Relaxed surfaces of Ca2CuIn3 (P3m1)

Miller indices refer to the conventional cell with roughly a = 4.7 Å, c = 7.7 Å. A slab's termination, or an adsorbate's site, needn't be the most stable one. Unless it was free, the lattice is the bulk crystal's, which may come from another functional.

A (0001) slab (4 Ca, 2 Cu and 6 In atoms), relaxed in r2SCAN with the first 6 atoms held:
12
Lattice="4.7804 0 0 -2.3902 4.14 0 0 0 28.5327" pbc="T T F"
In 0 2.76 6.797
In 2.39 1.38 7.036
Ca 0 0 8.679
In 2.39 1.38 10.373
Cu 0 2.76 10.695
Ca 0 0 12.201
In 0 2.76 13.812
In 2.39 1.38 14.581
Ca 0 0 16.234
In 2.39 1.38 17.98
Cu 0 2.76 18.128
Ca 0 0 19.677

A (0001) slab with H added as an adsorbate (12 Ca, 6 Cu, 1 H and 18 In atoms), relaxed in r2SCAN with the first 18 atoms held:
37
Lattice="0 8.2799 0 -7.1706 4.14 0 0 0 28.5327" pbc="T T F"
In -4.78 2.76 6.797
In 0 2.76 6.797
In -2.39 6.9 6.797
In -2.39 1.38 7.036
In -4.78 5.52 7.036
In 0 5.52 7.036
Ca 0 0 8.679
Ca -2.39 4.14 8.679
Ca -4.78 8.28 8.679
In -2.39 1.38 10.373
In -4.78 5.52 10.373
In 0 5.52 10.373
Cu -4.78 2.76 10.695
Cu 0 2.76 10.695
Cu -2.39 6.9 10.695
Ca 0 0 12.201
Ca -2.39 4.14 12.201
Ca -4.78 8.28 12.201
In -4.776 2.758 13.831
In -0.003 2.758 13.768
In -2.39 6.904 13.768
In -2.353 1.359 14.597
In -0.036 5.5 14.566
In -4.781 5.561 14.566
Ca -7.084 4.09 16.233
Ca -2.465 4.111 16.23
Ca -4.792 8.359 16.23
In -2.311 1.334 17.905
In -0.08 5.472 17.937
In -4.779 5.613 17.937
Cu -0.002 2.758 18.155
Cu -2.39 6.902 18.155
Cu -4.785 2.762 18.36
Ca -7.014 4.05 19.71
Ca -2.552 4.033 19.711
Ca -4.769 8.474 19.711
H -4.777 2.758 20.055

A (0001) slab with H added as an adsorbate (12 Ca, 6 Cu, 1 H and 18 In atoms), relaxed in r2SCAN with the first 18 atoms held:
37
Lattice="0 8.2799 0 -7.1706 4.14 0 0 0 28.5327" pbc="T T F"
In -4.78 2.76 6.797
In 0 2.76 6.797
In -2.39 6.9 6.797
In -2.39 1.38 7.036
In -4.78 5.52 7.036
In 0 5.52 7.036
Ca 0 0 8.679
Ca -2.39 4.14 8.679
Ca -4.78 8.28 8.679
In -2.39 1.38 10.373
In -4.78 5.52 10.373
In 0 5.52 10.373
Cu -4.78 2.76 10.695
Cu 0 2.76 10.695
Cu -2.39 6.9 10.695
Ca 0 0 12.201
Ca -2.39 4.14 12.201
Ca -4.78 8.28 12.201
In -4.78 2.784 13.829
In -7.149 6.888 13.829
In -2.411 6.888 13.829
In -2.39 1.38 14.493
In 0 5.52 14.493
In -4.78 5.52 14.647
Ca -2.267 4.069 16.32
Ca -0.123 8.209 16.32
Ca -4.78 8.422 16.32
In -4.78 5.52 17.626
Cu -0.013 2.768 18.181
Cu -2.377 6.908 18.181
Cu -4.78 11.025 18.181
In -2.39 1.38 18.318
In 0 5.52 18.318
Ca -6.769 4.372 19.829
Ca -2.792 4.372 19.829
Ca -4.78 7.817 19.829
H -4.78 5.52 20.824

A (0001) slab with CO added as an adsorbate (1 C, 12 Ca, 6 Cu, 18 In and 1 O atoms), relaxed in r2SCAN with the first 18 atoms held:
38
Lattice="0 8.2799 0 -7.1706 4.14 0 0 0 28.5327" pbc="T T F"
In -4.78 2.76 6.797
In 0 2.76 6.797
In -2.39 6.9 6.797
In -2.39 1.38 7.036
In -4.78 5.52 7.036
In 0 5.52 7.036
Ca 0 0 8.679
Ca -2.39 4.14 8.679
Ca -4.78 8.28 8.679
In -2.39 1.38 10.373
In -4.78 5.52 10.373
In 0 5.52 10.373
Cu -4.78 2.76 10.695
Cu 0 2.76 10.695
Cu -2.39 6.9 10.695
Ca 0 0 12.201
Ca -2.39 4.14 12.201
Ca -4.78 8.28 12.201
In -7.17 6.9 13.784
In -2.389 6.9 13.784
In -4.786 11.037 13.841
In -2.373 1.375 14.582
In -4.776 5.537 14.583
In -0.021 5.508 14.589
Ca -7.144 4.15 16.23
Ca -4.758 8.298 16.23
Ca -2.434 4.114 16.254
In -0.003 5.518 17.843
In -2.343 1.359 17.978
In -4.775 5.57 17.977
Cu -7.158 6.9 18.173
Cu -2.383 6.91 18.174
Cu -4.735 2.786 18.382
Ca -4.827 8.346 19.699
Ca -7.136 12.345 19.699
Ca -2.261 4.214 19.751
C -4.531 2.9 20.206
O -3.883 3.275 21.172

A (0001) slab with CO added as an adsorbate (1 C, 12 Ca, 6 Cu, 18 In and 1 O atoms), relaxed in r2SCAN with the first 18 atoms held:
38
Lattice="0 8.2799 0 -7.1706 4.14 0 0 0 28.5327" pbc="T T F"
In -4.78 2.76 6.797
In 0 2.76 6.797
In -2.39 6.9 6.797
In -2.39 1.38 7.036
In -4.78 5.52 7.036
In 0 5.52 7.036
Ca 0 0 8.679
Ca -2.39 4.14 8.679
Ca -4.78 8.28 8.679
In -2.39 1.38 10.373
In -4.78 5.52 10.373
In 0 5.52 10.373
Cu -4.78 2.76 10.695
Cu 0 2.76 10.695
Cu -2.39 6.9 10.695
Ca 0 0 12.201
Ca -2.39 4.14 12.201
Ca -4.78 8.28 12.201
In -4.775 2.757 13.786
In -0.006 2.757 13.786
In -2.39 6.904 13.943
In -2.39 1.411 14.62
In -4.815 5.503 14.587
In -7.136 9.643 14.587
Ca -2.39 4.199 16.204
Ca -4.757 8.238 16.249
Ca -0.023 8.238 16.249
In -2.39 1.472 17.816
In -4.882 5.45 18.016
In -7.069 9.59 18.016
Cu -2.39 6.82 18.103
Cu -7.158 6.883 18.188
Cu -4.793 11.023 18.188
Ca -2.39 4.211 19.689
Ca -4.522 8.229 19.764
Ca -0.259 8.229 19.764
C -2.39 6.59 20.084
O -2.39 7.679 20.74

A (10-12) slab (8 Ca, 4 Cu and 12 In atoms), relaxed in r2SCAN with the first 12 atoms held:
24
Lattice="4.7804 0 0 0 11.2199 0 0 0 24.8631" pbc="T T F"
In 0 10.675 10.304
Cu 2.39 5.503 10.783
Ca 0 7.538 10.963
Ca 2.39 2.103 11.155
In 0 4.267 11.476
In 2.39 10.142 11.766
In 2.39 7.62 13.098
Cu 0 2.448 13.577
Ca 2.39 4.483 13.757
Ca 0 10.268 13.949
In 2.39 1.212 14.27
In 0 7.086 14.559
In 2.39 3.34 8.009
Ca 2.39 10.849 8.179
Ca 0 5.371 8.305
Cu 0 8.658 8.456
In 2.39 7.619 8.798
In 0 2.013 8.885
In 0 4.513 15.951
Cu 2.39 10.266 16.05
Ca 0 1.228 16.7
Ca 2.39 6.969 16.764
In 0 9.195 16.853
In 2.39 3.311 16.99

A (10-12) slab (8 Ca, 4 Cu and 12 In atoms), relaxed in r2SCAN with the first 12 atoms held:
24
Lattice="4.7804 0 0 0 11.2199 0 0 0 24.8631" pbc="T T F"
In 2.39 3.34 6.759
Ca 2.39 10.849 6.929
Ca 0 5.371 7.055
Cu 0 8.658 7.206
In 2.39 7.619 7.548
In 0 2.013 7.635
In 0 10.675 9.054
Cu 2.39 5.503 9.533
Ca 0 7.538 9.713
Ca 2.39 2.103 9.905
In 0 4.267 10.226
In 2.39 10.142 10.516
In 2.39 7.759 11.99
Ca 2.39 4.625 12.449
Cu 0 2.586 12.474
Ca 0 10.515 12.57
In 2.39 1.417 13.233
In 0 7.164 13.396
In 0 4.558 14.688
Cu 2.39 10.346 14.771
In 0 9.303 15.521
Ca 0 1.299 15.55
Ca 2.39 7.043 15.572
In 2.39 3.426 15.79

A (10-12) slab (8 Ca, 4 Cu and 12 In atoms), relaxed in r2SCAN with the first 12 atoms held:
24
Lattice="4.7804 0 0 0 11.2199 0 0 0 24.8631" pbc="T T F"
In 2.39 3.311 6.623
Ca 2.39 6.969 6.849
In 0 9.195 6.76
Ca 0 1.228 6.913
Cu 2.39 10.266 7.563
In 0 4.513 7.662
In 0 7.086 9.054
In 2.39 1.212 9.343
Ca 0 10.268 9.665
Ca 2.39 4.483 9.856
Cu 0 2.448 10.036
In 2.39 7.62 10.516
In 2.39 10.013 11.984
In 0 4.115 12.299
Ca 2.39 1.949 12.388
Ca 0 7.341 12.535
Cu 2.39 5.277 13.128
In 0 10.606 13.419
In 0 1.961 14.743
In 2.39 7.579 14.778
Cu 0 8.565 15.132
Ca 0 5.383 15.414
In 2.39 3.353 15.463
Ca 2.39 10.802 15.507

A (10-12) slab with H added as an adsorbate (16 Ca, 8 Cu, 1 H and 24 In atoms), relaxed in r2SCAN with the first 24 atoms held:
49
Lattice="9.5608 0 0 0 11.2199 0 0 0 24.8631" pbc="T T F"
In 2.39 3.311 6.623
In 7.171 3.311 6.623
Ca 2.39 6.969 6.849
Ca 7.171 6.969 6.849
In 0 9.195 6.76
In 4.78 9.195 6.76
Ca 0 1.228 6.913
Ca 4.78 1.228 6.913
Cu 2.39 10.266 7.563
Cu 7.171 10.266 7.563
In 0 4.513 7.662
In 4.78 4.513 7.662
In 0 7.086 9.054
In 4.78 7.086 9.054
In 2.39 1.212 9.343
In 7.171 1.212 9.343
Ca 0 10.268 9.665
Ca 4.78 10.268 9.665
Ca 2.39 4.483 9.856
Ca 7.171 4.483 9.856
Cu 0 2.448 10.036
Cu 4.78 2.448 10.036
In 2.39 7.62 10.516
In 7.171 7.62 10.516
In 2.455 9.985 12.022
In 7.106 9.985 12.022
In 0 4.127 12.295
In 4.78 4.114 12.292
Ca 2.422 1.935 12.398
Ca 7.139 1.935 12.398
Ca 4.78 7.34 12.526
Ca 0 7.376 12.552
Cu 2.395 5.284 13.117
Cu 7.165 5.284 13.117
In 0 10.666 13.231
In 4.78 10.626 13.588
In 0 1.999 14.655
In 2.373 7.609 14.718
In 7.188 7.609 14.718
In 4.78 1.974 14.819
Cu 4.78 8.525 15.157
Cu 0 8.709 15.278
Ca 0 5.448 15.401
Ca 4.78 5.384 15.386
In 2.368 3.38 15.457
In 7.193 3.38 15.457
Ca 2.118 10.754 15.623
Ca 7.443 10.754 15.623
H 0 9.889 16.425

A (10-12) slab with H added as an adsorbate (16 Ca, 8 Cu, 1 H and 24 In atoms), relaxed in r2SCAN with the first 24 atoms held:
49
Lattice="9.5608 0 0 0 11.2199 0 0 0 24.8631" pbc="T T F"
In 2.39 3.34 6.759
In 7.171 3.34 6.759
Ca 2.39 10.849 6.929
Ca 7.171 10.849 6.929
Ca 0 5.371 7.055
Ca 4.78 5.371 7.055
Cu 0 8.658 7.206
Cu 4.78 8.658 7.206
In 2.39 7.619 7.548
In 7.171 7.619 7.548
In 0 2.013 7.635
In 4.78 2.013 7.635
In 0 10.675 9.054
In 4.78 10.675 9.054
Cu 2.39 5.503 9.533
Cu 7.171 5.503 9.533
Ca 0 7.538 9.713
Ca 4.78 7.538 9.713
Ca 2.39 2.103 9.905
Ca 7.171 2.103 9.905
In 0 4.267 10.226
In 4.78 4.267 10.226
In 2.39 10.142 10.516
In 7.171 10.142 10.516
In 2.418 7.713 11.924
In 7.143 7.713 11.924
Cu 4.78 2.565 12.442
Cu 0 2.591 12.491
Ca 2.414 4.61 12.452
Ca 7.146 4.61 12.452
Ca 0 10.489 12.603
Ca 4.78 10.517 12.572
In 2.403 1.417 13.233
In 7.158 1.417 13.233
In 0 7.172 13.296
In 4.78 7.178 13.437
In 0 4.575 14.636
In 4.78 4.601 14.732
Cu 2.42 10.352 14.787
Cu 7.141 10.352 14.787
Ca 0 1.334 15.542
Ca 4.78 1.308 15.543
In 0 9.344 15.485
In 4.78 9.284 15.537
Ca 2.264 7.078 15.602
Ca 7.297 7.078 15.602
In 2.382 3.451 15.786
In 7.179 3.451 15.786
H 0 7.878 16.66

A (10-12) slab with CO added as an adsorbate (1 C, 16 Ca, 8 Cu, 24 In and 1 O atoms), relaxed in r2SCAN with the first 24 atoms held:
50
Lattice="9.5608 0 0 0 11.2199 0 0 0 24.8631" pbc="T T F"
In 2.39 3.311 6.623
In 7.171 3.311 6.623
Ca 2.39 6.969 6.849
Ca 7.171 6.969 6.849
In 0 9.195 6.76
In 4.78 9.195 6.76
Ca 0 1.228 6.913
Ca 4.78 1.228 6.913
Cu 2.39 10.266 7.563
Cu 7.171 10.266 7.563
In 0 4.513 7.662
In 4.78 4.513 7.662
In 0 7.086 9.054
In 4.78 7.086 9.054
In 2.39 1.212 9.343
In 7.171 1.212 9.343
Ca 0 10.268 9.665
Ca 4.78 10.268 9.665
Ca 2.39 4.483 9.856
Ca 7.171 4.483 9.856
Cu 0 2.448 10.036
Cu 4.78 2.448 10.036
In 2.39 7.62 10.516
In 7.171 7.62 10.516
In 2.424 10.011 11.977
In 7.17 10.027 11.959
In 4.776 4.103 12.285
In 9.558 4.13 12.301
Ca 2.389 1.931 12.393
Ca 7.174 1.943 12.394
Ca 4.773 7.335 12.522
Ca 9.559 7.357 12.545
Cu 2.388 5.268 13.117
Cu 7.161 5.272 13.093
In 0.024 10.564 13.427
In 4.799 10.627 13.437
In 0 1.978 14.678
In 2.366 7.586 14.718
In 7.173 7.563 14.683
In 4.793 1.967 14.76
Cu 4.777 8.556 15.098
Cu 9.523 8.593 15.315
In 2.382 3.365 15.443
Ca 4.788 5.375 15.375
Ca 9.55 5.394 15.393
In 7.187 3.347 15.488
Ca 2.4 10.844 15.608
Ca 7.242 10.758 15.551
C 0.402 9.521 16.789
O 1.013 10.266 17.496

A (10-12) slab with CO added as an adsorbate (1 C, 16 Ca, 8 Cu, 24 In and 1 O atoms), relaxed in r2SCAN with the first 24 atoms held:
50
Lattice="9.5608 0 0 0 11.2199 0 0 0 24.8631" pbc="T T F"
In 2.39 3.311 6.623
In 7.171 3.311 6.623
Ca 2.39 6.969 6.849
Ca 7.171 6.969 6.849
In 0 9.195 6.76
In 4.78 9.195 6.76
Ca 0 1.228 6.913
Ca 4.78 1.228 6.913
Cu 2.39 10.266 7.563
Cu 7.171 10.266 7.563
In 0 4.513 7.662
In 4.78 4.513 7.662
In 0 7.086 9.054
In 4.78 7.086 9.054
In 2.39 1.212 9.343
In 7.171 1.212 9.343
Ca 0 10.268 9.665
Ca 4.78 10.268 9.665
Ca 2.39 4.483 9.856
Ca 7.171 4.483 9.856
Cu 0 2.448 10.036
Cu 4.78 2.448 10.036
In 2.39 7.62 10.516
In 7.171 7.62 10.516
In 2.424 10.02 11.968
In 7.137 10.02 11.968
In 0 4.122 12.297
In 4.78 4.105 12.287
Ca 2.401 1.935 12.394
Ca 7.16 1.935 12.394
Ca 0 7.347 12.537
Ca 4.78 7.34 12.527
Cu 2.397 5.266 13.108
Cu 7.164 5.266 13.108
In 0 10.565 13.386
In 4.78 10.621 13.484
In 0 1.991 14.646
In 2.376 7.577 14.702
In 7.184 7.577 14.702
In 4.78 1.954 14.791
Cu 4.78 8.547 15.12
Cu 0 8.59 15.288
Ca 0 5.399 15.384
Ca 4.78 5.372 15.374
In 2.375 3.358 15.463
In 7.186 3.358 15.463
Ca 2.284 10.814 15.593
Ca 7.277 10.814 15.593
C 0 9.646 16.734
O 0 10.567 17.488

A (01-12) slab (8 Ca, 4 Cu and 12 In atoms), relaxed in r2SCAN with the first 12 atoms held:
24
Lattice="4.7804 0 0 0 11.2199 0 0 0 24.5705" pbc="T T F"
Cu 0 5.485 10.304
In 2.39 10.657 10.783
Ca 2.39 3.104 10.863
Ca 0 8.539 11.055
In 0 0.941 11.184
In 2.39 6.286 11.473
Cu 2.39 8.541 13.098
In 0 2.493 13.577
Ca 0 6.159 13.657
Ca 2.39 0.374 13.849
In 2.39 3.996 13.978
In 0 9.342 14.267
In 0 7.35 7.994
Ca 2.39 5.3 8.149
Ca 0 11.12 8.115
Cu 2.39 2.145 8.215
In 2.39 8.827 8.534
In 0 3.054 8.752
Cu 0 0.603 15.705
In 2.39 6.114 16.007
In 2.39 1.67 16.637
Ca 2.39 9.504 16.592
Ca 0 3.829 16.679
In 0 7.382 16.906
